Relaxed structures: Fm-3m Rh2P(100) on Fm-3m Co(100)

2 cells of Rh2P(100) on 5 of Co(100), with [010] along [01-3]; the film is strained by +0.7% and +0.7% in the plane and −0.1% along its normal. The learned potential PET-MAD placed the film on the substrate, for up to three pairs of terminations. DFT then relaxed up to 6 Å on each side of the interface, with the rest of the substrate held and the rest of the film rigid, and the same atoms of each slab alone.

The interface (35 Co, 10 P and 20 Rh atoms), relaxed in r2SCAN+rVV10:
65
Lattice="2.4765 4.953 0 -4.953 2.4765 0 0 0 38.4" pbc="T T F"
Co 0 0 6.948
Co -2.477 2.477 6.948
Co 0 2.477 6.948
Co -2.477 4.953 6.948
Co 0 4.953 6.948
Co -1.238 1.238 8.699
Co -3.715 3.715 8.699
Co -1.238 3.715 8.699
Co 1.238 3.715 8.699
Co -1.238 6.191 8.699
Co 0 0 10.45
Co -2.477 2.477 10.45
Co 0 2.477 10.45
Co -2.477 4.953 10.45
Co 0 4.953 10.45
Co -1.238 1.238 12.201
Co -3.715 3.715 12.201
Co -1.238 3.715 12.201
Co 1.238 3.715 12.201
Co -1.238 6.191 12.201
Co -2.476 4.952 13.943
Co 0.002 0.006 13.95
Co -2.477 2.469 13.95
Co -0.006 2.477 13.95
Co 0.008 4.951 13.95
Co -1.237 1.237 15.714
Co -3.701 3.723 15.698
Co -1.247 3.726 15.699
Co 1.249 3.701 15.698
Co -1.249 6.18 15.698
Co -2.501 2.496 17.393
Co 0.024 2.5 17.393
Co -0.02 4.925 17.393
Co -2.449 7.405 17.393
Co -2.475 4.951 17.555
Rh -1.32 3.299 19.419
Rh -4.122 3.796 19.418
Rh 1.325 4.121 19.419
Rh -0.825 6.103 19.419
P -1.235 1.234 20.636
P -2.473 4.948 20.686
Rh 0.608 1.884 22.064
Rh -1.884 3.076 22.064
Rh 1.893 4.344 22.064
Rh -0.599 5.536 22.064
P -3.71 2.472 23.445
P 0.005 3.71 23.444
Rh 0.624 1.853 24.801
Rh -1.852 3.091 24.801
Rh 1.862 4.329 24.801
Rh -0.614 5.567 24.801
P -1.233 1.234 26.174
P -2.471 4.948 26.174
Rh 0.623 1.851 27.532
Rh -1.854 3.089 27.532
Rh 1.861 4.328 27.532
Rh -0.616 5.565 27.532
P -3.712 2.471 28.884
P 0.003 3.709 28.884
Rh 0.623 1.853 30.272
Rh -1.854 3.09 30.271
Rh 1.86 4.329 30.271
Rh -0.615 5.567 30.272
P -1.235 1.233 31.46
P -2.473 4.947 31.46

The strained slab of Fm-3m Rh2P(100) alone (10 P and 20 Rh atoms), relaxed in r2SCAN+rVV10:
30
Lattice="2.4765 4.953 0 -4.953 2.4765 0 0 0 25.6" pbc="T T F"
Rh -1.418 3.239 6.769
Rh -4.185 3.896 6.769
Rh 1.424 4.186 6.769
Rh -0.761 6.006 6.77
P -1.235 1.236 7.977
P -2.473 4.951 7.977
Rh 0.622 1.856 9.401
Rh -1.855 3.093 9.401
Rh 1.862 4.332 9.401
Rh -0.615 5.568 9.401
P -3.711 2.474 10.768
P 0.003 3.712 10.768
Rh 0.623 1.855 12.124
Rh -1.854 3.093 12.124
Rh 1.861 4.331 12.124
Rh -0.616 5.569 12.124
P -1.235 1.235 13.497
P -2.473 4.95 13.497
Rh 0.621 1.853 14.856
Rh -1.856 3.091 14.855
Rh 1.859 4.329 14.855
Rh -0.617 5.567 14.856
P -3.713 2.473 16.208
P 0.002 3.711 16.208
Rh 0.621 1.854 17.595
Rh -1.856 3.092 17.595
Rh 1.859 4.331 17.595
Rh -0.617 5.569 17.595
P -1.237 1.234 18.783
P -2.475 4.949 18.783

The interface (35 Co, 10 P and 20 Rh atoms), relaxed in r2SCAN+rVV10:
65
Lattice="2.4765 4.953 0 -4.953 2.4765 0 0 0 38.4" pbc="T T F"
Co 0 0 7.123
Co -2.477 2.477 7.123
Co 0 2.477 7.123
Co -2.477 4.953 7.123
Co 0 4.953 7.123
Co -1.238 1.238 8.874
Co -3.715 3.715 8.874
Co -1.238 3.715 8.874
Co 1.238 3.715 8.874
Co -1.238 6.191 8.874
Co 0 0 10.626
Co -2.477 2.477 10.626
Co 0 2.477 10.626
Co -2.477 4.953 10.626
Co 0 4.953 10.626
Co -1.238 1.238 12.377
Co -3.715 3.715 12.377
Co -1.238 3.715 12.377
Co 1.238 3.715 12.377
Co -1.238 6.191 12.377
Co -4.95 2.475 14.121
Co -2.48 2.478 14.121
Co 0.002 2.48 14.121
Co -0.002 4.95 14.12
Co -2.477 4.953 14.124
Co -1.24 1.238 15.843
Co -3.701 3.708 15.88
Co -1.232 3.73 15.88
Co 1.232 3.703 15.881
Co -1.252 6.198 15.881
Co -0.001 2.432 17.573
Co -2.432 2.478 17.576
Co -2.478 4.954 17.632
Co -0.001 4.997 17.581
Co 2.433 4.954 17.578
P -3.71 2.459 19.312
P 0.005 3.704 19.312
Rh 0.622 1.851 20.46
Rh -1.86 3.079 20.461
Rh 1.869 4.324 20.463
Rh -0.613 5.55 20.464
P -1.234 1.226 21.884
P -2.473 4.939 21.88
Rh 0.625 1.837 23.225
Rh -1.846 3.086 23.225
Rh 1.853 4.319 23.226
Rh -0.618 5.568 23.226
P -3.711 2.464 24.596
P 0.003 3.703 24.596
Rh 0.623 1.845 25.969
Rh -1.854 3.084 25.969
Rh 1.861 4.322 25.969
Rh -0.616 5.56 25.969
P -1.234 1.227 27.336
P -2.473 4.942 27.336
Rh 0.623 1.846 28.683
Rh -1.853 3.084 28.682
Rh 1.862 4.322 28.682
Rh -0.615 5.56 28.683
P -3.706 2.47 30.094
P 0.009 3.708 30.094
Rh 0.628 1.849 31.318
Rh -1.847 3.09 31.317
Rh 1.868 4.328 31.317
Rh -0.611 5.563 31.318

The strained slab of Fm-3m Rh2P(100) alone (10 P and 20 Rh atoms), relaxed in r2SCAN+rVV10:
30
Lattice="2.4765 4.953 0 -4.953 2.4765 0 0 0 25.6" pbc="T T F"
P -3.712 2.467 6.78
P 0.003 3.706 6.779
Rh 0.622 1.848 7.946
Rh -1.855 3.086 7.946
Rh 1.86 4.325 7.946
Rh -0.617 5.563 7.946
P -1.235 1.229 9.355
P -2.474 4.944 9.355
Rh 0.622 1.848 10.71
Rh -1.854 3.086 10.71
Rh 1.861 4.324 10.71
Rh -0.616 5.563 10.71
P -3.712 2.467 12.082
P 0.003 3.706 12.082
Rh 0.622 1.848 13.455
Rh -1.854 3.087 13.455
Rh 1.86 4.325 13.455
Rh -0.616 5.563 13.455
P -1.235 1.23 14.822
P -2.473 4.945 14.822
Rh 0.623 1.849 16.169
Rh -1.853 3.087 16.168
Rh 1.861 4.325 16.168
Rh -0.615 5.563 16.169
P -3.706 2.473 17.58
P 0.009 3.711 17.58
Rh 0.627 1.851 18.804
Rh -1.848 3.093 18.803
Rh 1.867 4.331 18.803
Rh -0.611 5.566 18.804
